Co6TiSi4 (P-6m2)

This crystal was built from Co6ZrSi4 (P-6m2; itself a constructed crystal) by replacing Zr by Ti.

Method
The geometry is from PBEsol (VASP, 500 eV cutoff) under symmetry constraints. Single-point runs followed with r2SCAN (Quantum ESPRESSO). Values from the machine-learned potential PET-OMat-S follow a separate relaxation.

Computing times, on virtual CPUs of a shared Intel Xeon server
Method | k-points | One run
PBEsol (VASP) | 6×6×10 | not given
r2SCAN (Quantum ESPRESSO) | 6×6×10 | 15 min on 12 CPUs
PET-OMat-S | n/a | under 1 s on 1 CPU
One run is the wall time to compute the 11-atom cell from scratch, at fixed geometry with those k-points, plus any analysis of its bands, orbitals and charges, which differs between methods.

The properties listed below are for a state with no moment on Co. The density of states is a broadened average over interpolated bands, and can be 20% or more from the value at the Fermi level itself.

Properties
Property | PBEsol | PET-OMat-S | r2SCAN
Formation energy (eV/atom) | −0.637 | −0.567 | n/a
Volume per atom (Å³) | 11.34 | 11.67 | n/a
Bulk modulus (GPa) | n/a | 205 | n/a
Density of states within 0.4 eV of E_F (states/eV per atom) | 0.75 | n/a | 0.68

It has no band gap in PBEsol, and the states at the Fermi level are mainly Co d.

Stability
At 0 K, PET-OMat-S finds no imaginary vibration in a supercell of 22 atoms.

Structure
The crystal is hexagonal (P-6m2). Its primitive cell in JSON:
{"lattice_angstrom": [[6.4507, 0.0, 0.0], [-3.2254, 5.5865, 0.0], [0.0, 0.0, 3.46]], "species": ["Si", "Si", "Si", "Si", "Co", "Co", "Co", "Co", "Co", "Co", "Ti"], "fractional": [[0.3333, 0.6667, 0.0], [0.8056, 0.1944, 0.5], [0.3888, 0.1944, 0.5], [0.8056, 0.6112, 0.5], [0.5339, 0.4661, 0.0], [0.9322, 0.4661, 0.0], [0.5339, 0.0678, 0.0], [0.2004, 0.7996, 0.5], [0.5992, 0.7996, 0.5], [0.2004, 0.4008, 0.5], [0.0, 0.0, 0.0]]}